Relaxed structures from a DFT study of NH3 adsorbed on Ru(0001) precovered with 11.8 O per nm²

They can include metastable forms and reference structures, such as a clean host or a free molecule. Learned potentials proposed many of the starting structures, and made any amorphous part.

A slab (H3NO12Ru64), relaxed in rev-vdW-DF2 with the first 32 atoms held:
80
Lattice="10.8425 0 0 -5.4212 9.3898 0 0 0 22.5" pbc="T T F"
Ru 0 1.565 6
Ru 2.711 1.565 6
Ru 5.421 1.565 6
Ru 8.132 1.565 6
Ru -1.355 3.912 6
Ru 1.355 3.912 6
Ru 4.066 3.912 6
Ru 6.777 3.912 6
Ru -2.711 6.26 6
Ru 0 6.26 6
Ru 2.711 6.26 6
Ru 5.421 6.26 6
Ru -4.066 8.607 6
Ru -1.355 8.607 6
Ru 1.355 8.607 6
Ru 4.066 8.607 6
Ru 1.355 0.783 8.138
Ru 4.066 0.783 8.138
Ru 6.777 0.783 8.138
Ru 9.487 0.783 8.138
Ru 0 3.13 8.138
Ru 2.711 3.13 8.138
Ru 5.421 3.13 8.138
Ru 8.132 3.13 8.138
Ru -1.355 5.477 8.138
Ru 1.355 5.477 8.138
Ru 4.066 5.477 8.138
Ru 6.777 5.477 8.138
Ru -2.711 7.825 8.138
Ru 0 7.825 8.138
Ru 2.711 7.825 8.138
Ru 5.421 7.825 8.138
Ru 2.708 1.549 10.25
Ru 6.781 3.934 10.247
Ru 4.089 8.604 10.245
Ru 0.004 1.553 10.284
Ru 5.412 1.552 10.275
Ru 8.13 1.567 10.251
Ru -1.371 3.927 10.284
Ru 1.365 3.92 10.255
Ru 4.059 3.915 10.274
Ru -2.719 6.252 10.264
Ru -0.015 6.273 10.25
Ru 2.708 6.258 10.275
Ru 5.431 6.275 10.268
Ru -4.088 8.609 10.261
Ru -1.34 8.615 10.301
Ru 1.327 8.607 10.275
Ru 1.319 0.801 12.389
Ru 9.516 0.819 12.399
Ru -0.027 3.116 12.353
Ru 5.425 3.117 12.408
Ru 8.177 3.137 12.399
Ru 2.692 3.23 12.399
Ru -1.354 5.438 12.391
Ru 1.427 5.415 12.403
Ru 3.962 5.417 12.421
Ru 2.702 7.837 12.408
Ru 4.057 0.821 12.502
Ru 6.771 0.779 12.539
Ru 6.768 5.457 12.464
Ru -2.714 7.828 12.491
Ru 0.027 7.798 12.502
Ru 5.399 7.836 12.467
O 2.601 1.686 13.642
O 6.794 3.884 13.641
O 0.05 6.105 13.65
O 5.319 6.202 13.636
O 4.047 8.638 13.647
O 5.38 1.644 13.72
O 8.26 1.639 13.687
O -2.679 6.191 13.676
O 1.402 8.533 13.719
O -1.352 8.61 13.691
O -4.108 8.671 13.685
O 2.676 4.677 13.821
N 0.041 3.146 14.534
H -0.783 2.676 14.928
H 0.885 2.668 14.874
H 0.062 4.114 14.879

A slab (H3NO12Ru64), relaxed in rev-vdW-DF2 with the first 32 atoms held:
80
Lattice="10.8425 0 0 -5.4212 9.3898 0 0 0 22.5" pbc="T T F"
Ru 0 1.565 6
Ru 2.711 1.565 6
Ru 5.421 1.565 6
Ru 8.132 1.565 6
Ru -1.355 3.912 6
Ru 1.355 3.912 6
Ru 4.066 3.912 6
Ru 6.777 3.912 6
Ru -2.711 6.26 6
Ru 0 6.26 6
Ru 2.711 6.26 6
Ru 5.421 6.26 6
Ru -4.066 8.607 6
Ru -1.355 8.607 6
Ru 1.355 8.607 6
Ru 4.066 8.607 6
Ru 1.355 0.783 8.138
Ru 4.066 0.783 8.138
Ru 6.777 0.783 8.138
Ru 9.487 0.783 8.138
Ru 0 3.13 8.138
Ru 2.711 3.13 8.138
Ru 5.421 3.13 8.138
Ru 8.132 3.13 8.138
Ru -1.355 5.477 8.138
Ru 1.355 5.477 8.138
Ru 4.066 5.477 8.138
Ru 6.777 5.477 8.138
Ru -2.711 7.825 8.138
Ru 0 7.825 8.138
Ru 2.711 7.825 8.138
Ru 5.421 7.825 8.138
Ru 2.708 1.553 10.247
Ru 6.782 3.919 10.245
Ru -0.017 6.277 10.241
Ru 5.426 6.29 10.246
Ru -4.096 8.607 10.246
Ru 4.095 8.6 10.246
Ru -0.008 1.582 10.319
Ru 5.411 1.55 10.263
Ru 8.126 1.579 10.278
Ru -1.364 3.92 10.254
Ru 1.34 3.915 10.278
Ru 4.062 3.915 10.278
Ru -2.724 6.259 10.308
Ru 2.709 6.26 10.272
Ru -1.331 8.611 10.271
Ru 1.328 8.605 10.273
Ru 1.341 0.787 12.376
Ru 9.515 0.78 12.411
Ru 5.412 3.112 12.4
Ru 2.698 3.234 12.393
Ru 8.123 3.151 12.438
Ru 1.45 5.43 12.42
Ru 3.975 5.414 12.424
Ru -1.359 5.502 12.389
Ru 6.761 5.479 12.399
Ru -2.712 7.799 12.423
Ru 2.715 7.828 12.404
Ru 4.088 0.791 12.484
Ru 6.77 0.779 12.504
Ru 0.008 7.784 12.475
Ru 5.423 7.83 12.464
Ru 0.041 3.075 12.555
O 2.668 1.651 13.613
O -1.393 3.988 13.621
O 6.742 3.957 13.649
O 0.05 6.17 13.643
O 5.37 6.207 13.625
O 5.394 1.63 13.716
O 8.21 1.583 13.66
O -1.384 8.541 13.679
O 1.386 8.535 13.683
O -4.05 8.619 13.666
O 4.063 8.611 13.662
O 2.703 4.678 13.83
N 0.52 2.843 14.686
H 1.332 2.245 14.884
H 0.704 3.782 15.059
H -0.314 2.47 15.151

A slab (H3NO12Ru64), relaxed in rev-vdW-DF2 with the first 32 atoms held:
80
Lattice="10.8425 0 0 -5.4212 9.3898 0 0 0 22.5" pbc="T T F"
Ru 0 1.565 6
Ru 2.711 1.565 6
Ru 5.421 1.565 6
Ru 8.132 1.565 6
Ru -1.355 3.912 6
Ru 1.355 3.912 6
Ru 4.066 3.912 6
Ru 6.777 3.912 6
Ru -2.711 6.26 6
Ru 0 6.26 6
Ru 2.711 6.26 6
Ru 5.421 6.26 6
Ru -4.066 8.607 6
Ru -1.355 8.607 6
Ru 1.355 8.607 6
Ru 4.066 8.607 6
Ru 1.355 0.783 8.138
Ru 4.066 0.783 8.138
Ru 6.777 0.783 8.138
Ru 9.487 0.783 8.138
Ru 0 3.13 8.138
Ru 2.711 3.13 8.138
Ru 5.421 3.13 8.138
Ru 8.132 3.13 8.138
Ru -1.355 5.477 8.138
Ru 1.355 5.477 8.138
Ru 4.066 5.477 8.138
Ru 6.777 5.477 8.138
Ru -2.711 7.825 8.138
Ru 0 7.825 8.138
Ru 2.711 7.825 8.138
Ru 5.421 7.825 8.138
Ru -0.003 1.559 10.244
Ru 8.133 1.559 10.232
Ru 1.359 3.918 10.244
Ru 0.005 6.262 10.232
Ru 5.419 6.262 10.249
Ru 2.708 1.567 10.287
Ru 5.411 1.565 10.266
Ru -1.365 3.918 10.324
Ru 4.055 3.914 10.26
Ru 6.767 3.921 10.274
Ru -2.722 6.264 10.274
Ru 2.701 6.252 10.282
Ru -4.073 8.617 10.26
Ru -1.36 8.617 10.266
Ru 1.342 8.615 10.282
Ru 4.068 8.619 10.282
Ru 6.79 0.748 12.402
Ru 9.469 0.772 12.387
Ru -0.033 3.149 12.404
Ru 8.156 3.133 12.436
Ru -1.346 5.455 12.436
Ru 1.355 5.498 12.387
Ru 4.031 5.511 12.402
Ru 0.036 7.831 12.402
Ru 2.709 7.825 12.373
Ru 5.375 7.839 12.403
Ru 1.322 0.774 12.477
Ru 4.092 0.768 12.477
Ru 5.417 3.134 12.506
Ru 2.702 3.163 12.477
Ru 6.79 5.47 12.495
Ru -2.716 7.827 12.506
O 5.475 1.503 13.683
O 8.144 1.48 13.668
O -0.08 1.58 13.66
O 2.706 1.568 13.668
O 6.836 3.895 13.696
O 1.302 3.974 13.66
O 4.026 4.005 13.693
O -2.666 6.217 13.696
O 0.08 6.292 13.667
O 5.307 6.326 13.672
O -4.166 8.596 13.693
O -1.275 8.592 13.683
N 2.701 7.831 14.556
H 1.869 7.345 14.914
H 3.537 7.357 14.92
H 2.693 8.796 14.909

A slab (H3NO12Ru64), relaxed in rev-vdW-DF2 with the first 32 atoms held:
80
Lattice="10.8425 0 0 -5.4212 9.3898 0 0 0 22.5" pbc="T T F"
Ru 0 1.565 6
Ru 2.711 1.565 6
Ru 5.421 1.565 6
Ru 8.132 1.565 6
Ru -1.355 3.912 6
Ru 1.355 3.912 6
Ru 4.066 3.912 6
Ru 6.777 3.912 6
Ru -2.711 6.26 6
Ru 0 6.26 6
Ru 2.711 6.26 6
Ru 5.421 6.26 6
Ru -4.066 8.607 6
Ru -1.355 8.607 6
Ru 1.355 8.607 6
Ru 4.066 8.607 6
Ru 1.355 0.783 8.138
Ru 4.066 0.783 8.138
Ru 6.777 0.783 8.138
Ru 9.487 0.783 8.138
Ru 0 3.13 8.138
Ru 2.711 3.13 8.138
Ru 5.421 3.13 8.138
Ru 8.132 3.13 8.138
Ru -1.355 5.477 8.138
Ru 1.355 5.477 8.138
Ru 4.066 5.477 8.138
Ru 6.777 5.477 8.138
Ru -2.711 7.825 8.138
Ru 0 7.825 8.138
Ru 2.711 7.825 8.138
Ru 5.421 7.825 8.138
Ru -1.336 3.897 10.247
Ru 4.081 3.904 10.241
Ru -2.725 6.285 10.249
Ru -1.383 8.607 10.249
Ru 1.377 8.598 10.248
Ru -0.011 1.582 10.251
Ru 2.708 1.566 10.307
Ru 5.417 1.583 10.252
Ru 8.123 1.57 10.311
Ru 1.345 3.92 10.273
Ru 6.759 3.907 10.252
Ru 0.022 6.248 10.322
Ru 2.699 6.265 10.271
Ru 5.419 6.262 10.307
Ru -4.047 8.596 10.253
Ru 4.046 8.609 10.251
Ru 1.373 0.788 12.422
Ru 4.038 0.801 12.428
Ru 6.794 0.793 12.422
Ru 9.458 0.799 12.427
Ru 2.718 3.102 12.412
Ru 8.131 3.11 12.421
Ru -1.372 5.478 12.375
Ru 4.093 5.485 12.412
Ru 6.747 5.494 12.43
Ru -0.01 7.839 12.381
Ru 5.426 7.807 12.423
Ru -0.003 3.124 12.46
Ru 5.419 3.132 12.453
Ru -2.712 7.826 12.463
Ru 2.715 7.831 12.458
Ru 1.256 5.535 12.715
O -0.005 1.548 13.653
O 5.421 1.56 13.656
O 1.41 3.781 13.7
O -1.367 3.921 13.659
O 4.061 3.915 13.654
O 6.781 3.916 13.656
O -2.702 6.247 13.662
O 2.854 6.279 13.699
O -4.071 8.611 13.665
O -1.342 8.611 13.66
O 1.344 8.613 13.666
O 4.079 8.62 13.653
N 0.528 6.001 14.757
H -0.486 5.989 14.914
H 0.907 6.912 15.043
H 0.957 5.253 15.314
